Relaxed structures: Fm-3m BaF2(110) on Fm-3m Mg2Si(110)

1 cell of BaF2(110) on 1 of Mg2Si(110), with [1-10] along [1-10]; the film is strained by +2.7% and +2.7% in the plane and −2.3% along its normal. The learned potential PET-MAD placed the film on the substrate, for up to three pairs of terminations. DFT then relaxed up to 6 Å on each side of the interface, with the rest of the substrate held and the rest of the film rigid, and the same atoms of each slab alone.

The interface (9 Ba, 18 F, 20 Mg and 10 Si atoms), relaxed in r2SCAN+rVV10:
57
Lattice="4.4702 0 0 0 6.3218 0 0 0 53.76" pbc="T T F"
Si 2.233 3.16 7.373
Mg 4.47 1.705 7.488
Mg 4.47 4.61 7.493
Si 0.001 0.001 9.589
Mg 2.236 1.607 9.61
Mg 2.237 4.716 9.611
Mg 0 1.58 11.863
Si 2.235 3.161 11.863
Mg 0 4.741 11.863
Si 0 0 14.098
Mg 2.235 1.58 14.098
Mg 2.235 4.741 14.098
Mg 0 1.58 16.333
Si 2.235 3.161 16.333
Mg 0 4.741 16.333
Si 0 0 18.568
Mg 2.235 1.58 18.568
Mg 2.235 4.741 18.568
Mg 0 1.58 20.803
Si 2.235 3.161 20.803
Mg 0 4.741 20.803
Si 4.469 0.001 23.01
Mg 2.234 4.75 23.05
Mg 2.234 1.574 23.05
Mg 4.468 1.559 25.271
Mg 4.468 4.767 25.271
Si 2.233 3.163 25.351
Mg 2.232 1.402 27.407
Mg 2.232 4.926 27.407
Si 4.467 0.003 27.463
F 2.23 1.84 29.343
F 2.23 4.49 29.343
Ba 4.465 3.165 29.498
Ba 2.228 0.004 31.365
F 4.463 1.544 31.508
F 4.463 4.786 31.508
F 2.227 1.603 33.551
Ba 4.462 3.166 33.612
F 2.228 4.729 33.551
Ba 2.228 0.005 35.708
F 4.461 1.558 35.707
F 4.464 4.773 35.708
F 2.229 1.612 37.833
Ba 4.463 3.165 37.833
F 2.226 4.719 37.832
Ba 2.228 0.005 39.958
F 4.461 1.558 39.958
F 4.464 4.773 39.958
F 2.228 1.607 42.107
Ba 4.461 3.165 42.073
F 2.227 4.723 42.105
F 4.461 1.569 44.224
F 4.464 4.764 44.222
Ba 2.225 0.005 44.317
Ba 4.46 3.165 46.217
F 2.23 1.731 46.307
F 2.228 4.582 46.286

The strained slab of Fm-3m BaF2(110) alone (9 Ba and 18 F atoms), relaxed in r2SCAN+rVV10:
27
Lattice="4.4702 0 0 0 6.3218 0 0 0 30.24" pbc="T T F"
F 2.211 1.747 6.685
F 2.21 4.599 6.684
Ba 4.443 3.168 6.754
Ba 2.209 0.008 8.659
F 4.446 1.566 8.744
F 4.446 4.773 8.744
F 2.212 1.618 10.858
Ba 4.448 3.171 10.891
F 2.213 4.723 10.859
Ba 2.214 0.012 13
F 4.447 1.565 13
F 4.45 4.78 13
F 2.215 1.619 15.126
Ba 4.449 3.173 15.126
F 2.212 4.726 15.125
Ba 2.214 0.012 17.251
F 4.447 1.565 17.251
F 4.45 4.78 17.251
F 2.214 1.614 19.399
Ba 4.447 3.173 19.366
F 2.213 4.73 19.398
F 4.448 1.576 21.517
F 4.45 4.771 21.515
Ba 2.212 0.012 21.61
Ba 4.446 3.172 23.51
F 2.217 1.738 23.599
F 2.215 4.589 23.578
